Relaxed structures from a DFT study of the gas-phase oxidative addition Pt(PF3)3 + Si2H6 → Pt(SiH3)2(PF3)3

They can include metastable forms and fragments. Learned potentials proposed many of the starting structures.

A free molecule (9 F, 6 H, 3 P, 1 Pt and 2 Si atoms, singlet), relaxed in ωB97X-D3(BJ):
21
pbc="F F F"
Pt -0.004 0.043 -0.013
F -0.995 0.387 -3.123
P -0.858 -0.619 -1.942
F -2.308 -1.186 -1.957
F -0.149 -1.772 -2.712
F -2.132 1.733 1.826
P -1.329 0.403 1.72
F -0.702 0.401 3.145
F -2.502 -0.588 1.98
F 2.878 1.595 0.232
P 2.189 0.199 0.227
F 2.837 -0.376 1.522
F 3.102 -0.502 -0.82
Si 0.146 -2.301 0.659
H 1.473 -2.884 0.326
H -0.881 -3.136 -0.018
H -0.049 -2.468 2.124
Si -0.154 2.376 -0.682
H 0.766 2.678 -1.81
H 0.2 3.289 0.437
H -1.529 2.728 -1.124

The reactants' complex (9 F, 6 H, 3 P, 1 Pt and 2 Si atoms, singlet), relaxed in ωB97X-D3(BJ):
21
pbc="F F F"
Pt 0.428 0.318 0.592
F -1.856 2.07 -1.021
P -1.463 1.481 0.37
F -2.832 0.815 0.721
F -1.626 2.783 1.216
F 3.099 1.927 1.663
P 1.668 1.463 2.068
F 2.021 0.784 3.425
F 1.136 2.819 2.622
F 3.072 0.901 -1.231
P 1.682 0.191 -1.245
F 2.148 -1.2 -1.781
F 1.15 0.778 -2.59
Si -0.607 -1.91 0.342
H -1.667 -2.234 1.333
H 0.359 -1.006 1.607
H 0.352 -3.046 0.321
Si -1.605 -1.771 -1.751
H -0.561 -1.51 -2.777
H -2.563 -0.634 -1.768
H -2.333 -3.017 -2.116
